Relaxed structures from a DFT study of Mg on Ga's site at the threading mixed (a+c) dislocation in GaN (P63mc)

They can include metastable forms and reference structures, such as a clean host or a free molecule. Learned potentials proposed many of the starting structures, and made any amorphous part.

The defect in the dipole's cell (Ga335MgN336, charge -1), relaxed in r2SCAN:
672
Lattice="19.2073 -19.3712 2.4399 18.9034 19.3712 -3.2153 0 0 10.3674" pbc="T T T"
N 16.95 11.996 -1.871
N 20.164 11.987 -1.762
N 23.338 11.997 -1.8
N 15.478 14.846 -1.813
N 21.705 9.206 -1.705
N 18.726 14.774 -1.661
Ga 13.676 10.166 -1.553
N 21.921 14.766 -1.642
Ga 28.038 7.449 -1.509
Ga 26.443 10.161 -1.379
N 20.629 17.538 -1.434
N 17.453 17.575 -1.444
Ga 16.896 10.117 -1.28
Ga 15.341 12.947 -1.321
Ga 24.904 7.426 -1.211
Ga 23.28 10.147 -1.185
Ga 24.932 12.911 -1.195
Ga 26.617 4.718 -1.126
Ga 18.554 7.352 -1.148
Ga 21.756 7.401 -1.084
Ga 20.129 10.122 -1.15
Ga 18.577 12.895 -1.135
Ga 21.773 12.9 -1.103
Ga 17.157 15.699 -1.001
Ga 20.338 4.615 -0.912
Ga 23.511 4.649 -0.94
Ga 20.361 15.669 -0.942
Ga 28.59 2.092 -0.791
Ga 25.461 1.913 -0.69
Ga 19.085 18.45 -0.715
Ga 35.335 0.977 -0.63
Ga 32.202 1.267 -0.616
Ga 19.144 1.822 -0.617
Ga 22.304 1.868 -0.627
Ga 30.313 -0.508 -0.486
N 32.569 4.785 -0.372
Ga 21.061 -0.926 -0.288
Ga 24.222 -0.888 -0.316
Ga 27.363 -0.808 -0.331
N 7.076 4.642 -0.282
Ga 12.851 0.539 -0.125
Ga 34.169 3.787 -0.115
N 10.347 4.576 -0.116
N 8.858 7.398 -0.064
Ga 26.214 -3.63 0.027
Ga 9.882 0.84 0.028
Ga 3.567 0.917 0.049
Ga 6.731 0.91 0.036
N 31.304 -4.391 0.117
N 10.518 10.21 0.098
Ga 29.488 -3.551 0.243
N 12.113 7.327 0.218
Ga 16.794 -3.8 0.322
Ga 5.442 3.694 0.262
Ga 8.651 3.663 0.329
N 29.555 4.797 0.269
N 13.705 4.412 0.398
N 27.982 7.469 0.432
N 13.715 10.183 0.42
Ga 7.209 6.469 0.453
Ga 11.922 3.578 0.554
Ga 10.427 6.414 0.637
N 15.325 7.283 0.59
N 26.41 10.185 0.567
N 15.371 12.971 0.648
Ga 31.273 -6.288 0.724
N 12.205 -4.771 0.726
Ga 31.189 4.08 0.716
N 24.892 7.417 0.738
N 16.909 10.125 0.687
Ga 15.399 -6.588 0.836
N 26.596 4.688 0.816
N 18.563 7.328 0.818
N 20.104 10.141 0.818
N 23.284 10.173 0.777
N 18.567 12.922 0.826
N 24.897 12.951 0.755
N 10.644 -7.436 0.882
N 17.132 4.502 0.933
Ga 29.604 6.605 0.884
N 21.76 7.365 0.88
Ga 12.08 9.208 0.865
N 21.748 12.933 0.853
N 33.483 -1.651 0.998
N 20.365 4.574 1.048
N 23.526 4.615 1.013
Ga 13.672 6.291 1.015
N 17.131 15.73 0.959
N 20.323 15.706 1.015
Ga 13.844 -9.27 1.073
Ga 28.015 9.275 1.058
Ga 13.694 12.057 1.07
N 7.551 -7.386 1.228
Ga 13.846 -4.064 1.188
Ga 33.134 -3.532 1.247
N 28.648 2.008 1.159
Ga 15.276 9.176 1.188
N 19.042 18.495 1.239
Ga 12.274 -6.584 1.334
N 9.226 -4.664 1.263
N 35.356 1.032 1.33
N 32.235 1.343 1.323
N 19.172 1.773 1.343
N 22.337 1.829 1.331
N 25.5 1.871 1.269
Ga 26.496 6.535 1.313
Ga 24.876 9.251 1.336
Ga 16.935 11.98 1.348
N 30.295 -0.53 1.439
N 16.016 1.629 1.359
Ga 28.192 3.837 1.409
Ga 16.957 6.403 1.406
Ga 18.51 9.2 1.402
Ga 23.337 11.994 1.433
Ga 15.451 14.798 1.399
Ga 10.69 -9.24 1.499
N 6.16 -4.603 1.49
Ga 23.37 6.48 1.518
Ga 21.715 9.226 1.454
Ga 20.156 11.977 1.464
N 11.202 -1.985 1.562
N 24.248 -0.927 1.639
N 27.378 -0.855 1.619
Ga 15.626 3.502 1.603
Ga 20.191 6.45 1.55
Ga 18.703 14.743 1.56
Ga 21.901 14.741 1.588
N 8.058 -1.848 1.68
N 14.764 -1.368 1.708
N 17.906 -1.064 1.729
N 21.086 -0.969 1.669
Ga 35.143 -0.854 1.741
Ga 25.136 3.734 1.684
Ga 9.159 -6.506 1.775
Ga 10.828 -3.824 1.848
N 4.895 -1.83 1.755
N 12.834 0.568 1.805
Ga 18.819 3.651 1.751
Ga 22.001 3.7 1.773
N 34.144 3.868 1.819
Ga 17.43 17.533 1.78
Ga 20.601 17.509 1.793
N 23.036 -3.713 1.95
Ga 32.114 -0.579 1.883
N 19.877 -3.753 2.026
N 26.243 -3.674 1.989
N 3.593 0.944 2.004
N 6.756 0.94 1.991
N 9.896 0.882 1.98
Ga 27.156 1.034 1.991
Ga 30.355 1.472 2.027
N 23.068 -14.724 2.123
Ga 7.763 -3.71 2.129
Ga 17.676 0.826 2.112
Ga 20.811 0.91 2.085
Ga 23.973 0.952 2.051
Ga 33.848 2.015 2.128
N 19.9 -14.72 2.192
N 21.625 -6.488 2.193
N 24.817 -6.459 2.174
Ga 4.627 -3.695 2.247
N 29.51 -3.558 2.189
N 5.467 3.72 2.22
N 21.63 -11.979 2.272
N 24.826 -11.968 2.252
N 23.269 -9.224 2.263
N 26.485 -9.196 2.321
N 28.056 -6.397 2.324
N 16.773 -3.885 2.259
Ga 14.656 0.575 2.254
N 8.681 3.699 2.291
N 16.784 -14.654 2.387
N 18.476 -11.967 2.435
N 20.095 -9.246 2.363
N 18.476 -6.539 2.377
Ga 19.56 -1.885 2.445
Ga 22.721 -1.839 2.389
Ga 25.885 -1.789 2.384
Ga 29.051 -1.665 2.359
Ga 12.878 -1.4 2.406
Ga 9.704 -1.004 2.383
Ga 6.518 -0.933 2.447
N 7.23 6.488 2.413
Ga 19.607 -18.453 2.523
Ga 16.393 -2.037 2.537
Ga 3.346 -0.926 2.485
N 11.953 3.595 2.511
N 31.069 3.76 2.531
N 16.94 -9.256 2.622
N 10.46 6.431 2.604
Ga 21.475 -15.685 2.724
N 31.338 -6.29 2.702
Ga 21.495 -4.622 2.694
Ga 24.672 -4.582 2.671
Ga 11.562 1.7 2.712
Ga 2.044 1.846 2.732
Ga 5.211 1.849 2.709
Ga 8.383 1.816 2.722
Ga 18.337 -15.676 2.839
N 15.337 -11.935 2.756
Ga 23.239 -7.37 2.847
N 15.342 -6.562 2.775
Ga 27.929 -4.494 2.797
N 29.548 6.539 2.823
N 12.111 9.199 2.837
Ga 20.063 -12.919 2.943
Ga 23.223 -12.908 2.853
Ga 21.698 -10.153 2.94
Ga 24.875 -10.125 2.912
Ga 26.443 -7.325 2.901
Ga 18.391 -4.684 2.863
Ga 7.097 4.613 2.94
Ga 32.673 4.686 2.875
Ga 28.083 -10.111 3.035
N 13.789 -9.24 3.014
Ga 20.09 -7.41 2.955
N 13.729 -3.783 3.006
N 13.73 6.299 2.993
N 27.974 9.244 2.998
N 13.713 12.07 3.044
Ga 18.554 -10.163 3.121
Ga 29.678 -7.27 3.138
Ga 10.357 4.532 3.097
Ga 16.939 -12.884 3.181
N 12.205 -11.895 3.203
Ga 16.97 -7.44 3.239
N 33.115 -3.53 3.2
Ga 8.849 7.381 3.152
N 15.298 9.173 3.158
N 12.216 -6.528 3.274
Ga 15.319 -4.723 3.332
N 28.098 3.742 3.348
N 26.45 6.487 3.257
N 24.859 9.231 3.277
Ga 10.487 10.197 3.309
N 16.951 11.998 3.315
N 10.639 -9.206 3.44
Ga 31.361 -4.424 3.356
N 16.973 6.377 3.372
Ga 12.079 7.3 3.427
N 18.511 9.191 3.357
N 21.709 9.216 3.412
N 20.168 11.999 3.414
N 23.337 12.01 3.375
N 15.478 14.846 3.371
Ga 15.414 -10.143 3.45
N 15.54 3.517 3.534
Ga 29.698 4.746 3.513
N 20.171 6.419 3.5
N 23.346 6.441 3.462
N 18.726 14.776 3.521
N 21.921 14.769 3.542
Ga 13.831 -12.801 3.599
N 25.073 3.675 3.63
Ga 13.759 4.423 3.64
Ga 13.676 10.167 3.63
Ga 13.839 -7.445 3.672
N 9.105 -6.462 3.719
N 35.108 -0.813 3.693
N 18.768 3.616 3.708
N 21.948 3.653 3.727
Ga 28.039 7.451 3.675
N 20.629 17.54 3.75
N 17.453 17.576 3.739
N 10.736 -3.74 3.783
N 32.084 -0.565 3.819
Ga 15.296 7.293 3.801
Ga 26.448 10.162 3.812
Ga 12.264 -10.107 3.871
Ga 16.893 10.117 3.91
Ga 15.341 12.948 3.865
Ga 12.349 -4.729 3.971
N 20.755 0.858 4.038
N 23.909 0.894 4.007
N 27.09 0.973 3.951
N 30.29 1.357 3.966
Ga 18.55 7.354 4.046
Ga 24.908 7.429 3.983
Ga 20.105 10.14 4.044
Ga 23.307 10.168 4.009
Ga 24.933 12.917 3.995
Ga 10.705 -7.417 4.126
N 7.701 -3.657 4.075
N 17.623 0.785 4.06
N 33.842 2.094 4.077
Ga 17.088 4.558 4.146
Ga 26.618 4.719 4.058
Ga 21.758 7.38 4.111
Ga 18.578 12.9 4.057
Ga 21.774 12.905 4.092
N 4.578 -3.65 4.2
Ga 33.465 -1.726 4.218
N 14.619 0.548 4.187
Ga 17.157 15.7 4.183
Ga 20.36 15.671 4.243
N 22.669 -1.893 4.344
N 25.835 -1.848 4.339
N 28.976 -1.757 4.314
N 12.825 -1.327 4.342
N 9.647 -0.952 4.342
Ga 20.337 4.618 4.28
Ga 23.512 4.652 4.251
N 19.508 -1.94 4.4
N 3.296 -0.881 4.44
N 6.462 -0.884 4.403
Ga 28.59 2.092 4.393
N 19.629 -18.419 4.479
Ga 7.571 -7.387 4.471
Ga 9.252 -4.692 4.506
N 16.391 -2.115 4.488
Ga 25.461 1.915 4.494
Ga 19.084 18.451 4.469
N 21.445 -4.663 4.646
N 24.643 -4.618 4.631
Ga 35.336 0.975 4.554
Ga 32.202 1.266 4.567
Ga 15.99 1.712 4.581
Ga 19.144 1.824 4.568
Ga 22.304 1.87 4.558
N 21.493 -15.66 4.677
Ga 6.15 -4.625 4.724
Ga 30.314 -0.509 4.698
N 11.499 1.781 4.671
N 1.996 1.888 4.685
N 5.167 1.891 4.664
N 8.344 1.865 4.679
N 18.343 -15.641 4.788
N 23.232 -12.891 4.807
N 23.219 -7.386 4.802
N 18.316 -4.741 4.808
N 27.918 -4.545 4.767
Ga 11.149 -2.073 4.795
N 32.57 4.784 4.811
N 20.057 -12.901 4.893
N 21.684 -10.151 4.891
N 24.879 -10.122 4.87
N 20.047 -7.429 4.902
N 26.446 -7.342 4.865
Ga 8.025 -1.885 4.906
Ga 14.736 -1.284 4.945
Ga 21.062 -0.925 4.896
Ga 24.222 -0.887 4.868
Ga 27.363 -0.807 4.853
N 7.076 4.641 4.902
N 28.105 -10.112 5.001
Ga 4.865 -1.858 4.983
Ga 17.886 -0.997 4.951
N 16.912 -12.86 5.122
N 18.52 -10.161 5.066
N 29.711 -7.287 5.112
Ga 12.851 0.539 5.058
Ga 34.17 3.785 5.069
N 10.346 4.576 5.068
N 8.857 7.397 5.119
Ga 18.093 -17.506 5.242
N 16.904 -7.47 5.181
Ga 23.012 -3.676 5.177
Ga 26.214 -3.63 5.21
Ga 9.881 0.839 5.212
Ga 3.567 0.916 5.232
Ga 6.731 0.909 5.22
N 15.205 -4.813 5.27
N 31.304 -4.39 5.3
Ga 19.864 -3.71 5.258
N 10.515 10.21 5.281
Ga 19.953 -14.756 5.427
Ga 23.105 -14.752 5.352
N 15.361 -10.159 5.391
Ga 21.625 -6.461 5.425
Ga 24.801 -6.43 5.4
Ga 29.488 -3.551 5.426
Ga 5.442 3.694 5.445
N 12.112 7.326 5.401
N 13.766 -12.842 5.538
Ga 21.661 -11.991 5.504
Ga 24.838 -11.977 5.478
Ga 23.276 -9.214 5.493
Ga 26.473 -9.19 5.542
Ga 28.022 -6.376 5.543
Ga 16.794 -3.799 5.505
Ga 8.651 3.663 5.512
N 29.558 4.795 5.452
Ga 16.858 -14.707 5.627
Ga 20.121 -9.238 5.599
N 13.768 -7.478 5.612
Ga 18.497 -6.509 5.617
N 13.703 4.411 5.581
Ga 7.209 6.469 5.636
N 27.986 7.467 5.615
N 13.708 10.183 5.603
Ga 18.527 -11.987 5.674
Ga 11.921 3.577 5.737
N 12.207 -10.136 5.81
Ga 10.426 6.414 5.821
N 15.321 7.281 5.774
N 26.432 10.184 5.752
N 15.367 12.973 5.832
Ga 16.986 -9.267 5.864
Ga 31.273 -6.287 5.907
N 12.205 -4.77 5.909
Ga 31.191 4.078 5.9
N 24.895 7.416 5.927
N 16.886 10.125 5.872
N 23.351 10.215 5.917
N 24.906 12.968 5.942
Ga 15.402 -11.972 5.997
Ga 15.399 -6.588 6.02
N 26.598 4.686 6
N 18.561 7.328 6.008
N 21.765 7.28 6.025
Ga 12.076 9.207 6.048
N 20.029 10.183 5.958
N 18.557 12.942 6.013
N 21.747 12.934 6.044
N 10.644 -7.435 6.066
N 17.128 4.499 6.116
Ga 29.606 6.603 6.068
N 17.127 15.738 6.143
N 33.483 -1.651 6.182
N 20.353 4.553 6.237
N 23.537 4.599 6.2
Ga 13.671 6.289 6.198
Ga 28.025 9.272 6.243
N 20.323 15.71 6.199
Ga 13.845 -9.269 6.257
N 28.649 2.007 6.343
Ga 13.693 12.057 6.253
Ga 12.271 -11.932 6.446
N 7.55 -7.384 6.414
N 9.226 -4.663 6.447
Ga 13.847 -4.062 6.372
Ga 33.134 -3.531 6.431
Ga 15.267 9.175 6.372
N 19.042 18.496 6.423
Ga 12.275 -6.583 6.518
N 35.356 1.032 6.513
N 32.235 1.343 6.506
N 16.014 1.627 6.543
N 19.168 1.764 6.527
N 22.336 1.823 6.515
N 25.502 1.865 6.453
Ga 26.496 6.535 6.496
Ga 24.873 9.263 6.511
Ga 16.934 11.981 6.527
N 30.296 -0.531 6.623
Ga 28.194 3.836 6.593
Ga 16.957 6.403 6.589
Ga 18.51 9.213 6.578
Mg 21.713 9.225 6.614
Ga 20.144 11.966 6.639
Ga 23.348 11.985 6.608
Ga 15.45 14.799 6.582
Ga 10.691 -9.239 6.682
N 6.16 -4.601 6.672
N 11.202 -1.985 6.746
Ga 20.207 6.444 6.725
Ga 23.358 6.472 6.694
Ga 18.7 14.75 6.744
N 24.248 -0.929 6.823
N 27.379 -0.857 6.803
Ga 15.623 3.501 6.786
Ga 21.901 14.74 6.77
N 4.895 -1.829 6.939
N 8.058 -1.847 6.863
N 14.763 -1.37 6.891
N 17.905 -1.068 6.913
N 21.085 -0.972 6.853
Ga 35.144 -0.853 6.925
Ga 18.813 3.641 6.937
Ga 25.14 3.728 6.868
Ga 9.159 -6.504 6.96
Ga 10.828 -3.823 7.032
N 12.834 0.568 6.988
Ga 21.999 3.696 6.953
N 34.144 3.868 7.002
Ga 17.428 17.537 6.964
Ga 20.602 17.51 6.977
N 23.035 -3.714 7.134
Ga 32.114 -0.579 7.067
N 18.045 -17.456 7.196
N 19.877 -3.754 7.21
N 26.243 -3.674 7.172
N 3.593 0.944 7.188
N 6.756 0.94 7.175
N 9.896 0.882 7.164
Ga 23.973 0.95 7.234
Ga 27.157 1.032 7.175
Ga 30.355 1.471 7.21
N 23.068 -14.724 7.307
Ga 7.763 -3.708 7.313
Ga 17.673 0.82 7.296
Ga 20.81 0.907 7.269
Ga 33.848 2.015 7.312
N 19.9 -14.72 7.376
N 24.826 -11.968 7.436
N 23.269 -9.225 7.447
N 21.625 -6.488 7.377
N 24.817 -6.459 7.358
N 16.773 -3.887 7.442
Ga 4.628 -3.693 7.432
N 29.51 -3.559 7.373
Ga 14.655 0.574 7.438
N 5.467 3.72 7.403
N 21.63 -11.98 7.455
N 20.095 -9.247 7.546
N 26.484 -9.196 7.504
N 28.055 -6.397 7.508
Ga 29.051 -1.666 7.543
N 8.681 3.699 7.475
N 16.785 -14.655 7.57
N 18.477 -11.968 7.618
N 18.476 -6.54 7.56
Ga 19.559 -1.887 7.629
Ga 22.721 -1.84 7.573
Ga 25.885 -1.79 7.567
Ga 12.877 -1.4 7.59
Ga 9.704 -1.004 7.566
Ga 6.519 -0.932 7.631
N 7.23 6.488 7.596
Ga 19.607 -18.454 7.707
Ga 16.392 -2.04 7.721
Ga 3.346 -0.925 7.669
N 11.953 3.595 7.695
N 31.07 3.76 7.716
N 16.941 -9.257 7.806
N 10.46 6.431 7.788
Ga 21.475 -15.686 7.907
N 15.338 -11.935 7.939
N 31.336 -6.29 7.885
Ga 21.495 -4.623 7.878
Ga 24.671 -4.582 7.854
Ga 11.562 1.7 7.896
Ga 2.044 1.846 7.915
Ga 5.211 1.849 7.893
Ga 8.383 1.817 7.906
Ga 18.338 -15.677 8.022
Ga 23.223 -12.908 8.037
Ga 23.239 -7.37 8.03
N 15.343 -6.562 7.958
Ga 18.391 -4.685 8.047
Ga 27.928 -4.494 7.981
N 29.548 6.538 8.006
N 12.111 9.199 8.021
Ga 20.063 -12.92 8.127
Ga 21.698 -10.153 8.124
Ga 24.874 -10.125 8.096
Ga 20.09 -7.41 8.138
Ga 26.443 -7.325 8.085
Ga 7.097 4.614 8.124
Ga 32.673 4.687 8.059
Ga 28.082 -10.112 8.219
N 13.792 -9.24 8.197
N 13.73 -3.783 8.19
N 13.73 6.298 8.177
N 27.974 9.242 8.185
N 13.712 12.069 8.228
Ga 18.554 -10.163 8.305
Ga 29.677 -7.27 8.322
Ga 10.357 4.532 8.281
Ga 8.849 7.381 8.336
N 15.298 9.171 8.345
Ga 16.94 -12.885 8.364
N 12.207 -11.896 8.386
Ga 16.97 -7.441 8.422
N 33.114 -3.528 8.384
N 26.449 6.485 8.441
N 12.217 -6.528 8.457
Ga 15.319 -4.724 8.516
Ga 31.36 -4.424 8.539
N 28.098 3.741 8.532
N 18.516 9.194 8.548
N 24.853 9.232 8.466
Ga 10.487 10.197 8.493
Ga 15.416 -10.143 8.634
N 10.647 -9.207 8.622
N 16.974 6.375 8.555
Ga 12.079 7.3 8.611
N 15.54 3.516 8.718
Ga 29.698 4.745 8.697
N 20.178 6.416 8.69
N 23.337 6.438 8.653
Ga 13.832 -12.802 8.782
N 25.074 3.673 8.816
Ga 13.76 4.423 8.824
Ga 13.84 -7.446 8.855
N 9.109 -6.46 8.903
N 35.106 -0.81 8.877
N 18.766 3.612 8.894
N 21.948 3.647 8.909
N 10.737 -3.739 8.967
N 32.083 -0.564 9.003
Ga 15.297 7.292 8.985
Ga 12.269 -10.108 9.054
N 27.09 0.972 9.135
N 30.29 1.357 9.15
Ga 12.35 -4.729 9.155
N 17.623 0.783 9.245
N 20.755 0.856 9.222
N 23.909 0.892 9.191
Ga 10.707 -7.418 9.309
N 7.705 -3.652 9.259
N 33.841 2.096 9.26
Ga 17.088 4.557 9.33
N 4.578 -3.647 9.384
Ga 33.465 -1.725 9.402
N 14.619 0.547 9.371
N 22.669 -1.894 9.528
N 25.835 -1.848 9.523
N 28.976 -1.758 9.498
N 12.825 -1.327 9.526
N 9.648 -0.95 9.526
N 19.508 -1.941 9.584
N 3.296 -0.879 9.624
N 6.462 -0.882 9.587
N 19.629 -18.418 9.663
Ga 7.572 -7.388 9.65
Ga 9.253 -4.691 9.69
N 16.391 -2.116 9.672
N 21.445 -4.664 9.83
N 24.643 -4.619 9.814
Ga 15.99 1.712 9.764
N 5.167 1.892 9.848
N 21.493 -15.66 9.861
Ga 6.154 -4.618 9.909
N 11.5 1.782 9.854
N 1.996 1.889 9.869
N 8.344 1.866 9.863
N 18.344 -15.641 9.972
N 23.232 -12.891 9.991
N 23.219 -7.386 9.985
N 26.446 -7.342 10.049
N 18.316 -4.741 9.992
N 27.918 -4.546 9.951
Ga 11.149 -2.073 9.979
N 20.057 -12.901 10.076
N 21.684 -10.151 10.075
N 24.879 -10.122 10.054
N 20.047 -7.429 10.086
Ga 8.026 -1.883 10.09
Ga 14.736 -1.285 10.129
Ga 17.886 -0.998 10.135
N 18.52 -10.161 10.25
N 28.105 -10.112 10.185
Ga 4.865 -1.856 10.167
N 16.912 -12.861 10.306
N 29.711 -7.288 10.295
Ga 18.093 -17.506 10.426
N 16.904 -7.471 10.365
Ga 19.864 -3.71 10.442
Ga 23.012 -3.677 10.361
Ga 23.105 -14.752 10.536
N 15.205 -4.813 10.454
Ga 19.953 -14.756 10.61
N 15.361 -10.159 10.575
Ga 21.625 -6.461 10.609
Ga 24.801 -6.43 10.584
N 13.766 -12.842 10.722
Ga 21.661 -11.991 10.688
Ga 24.838 -11.977 10.662
Ga 23.276 -9.214 10.676
Ga 26.473 -9.19 10.726
Ga 28.022 -6.376 10.726
Ga 16.858 -14.707 10.811
Ga 20.121 -9.238 10.783
N 13.768 -7.479 10.796
Ga 18.497 -6.51 10.801
Ga 18.527 -11.987 10.857
N 12.207 -10.136 10.994
Ga 16.986 -9.267 11.048
Ga 15.402 -11.972 11.181
Ga 12.271 -11.932 11.629
N 18.045 -17.455 12.38
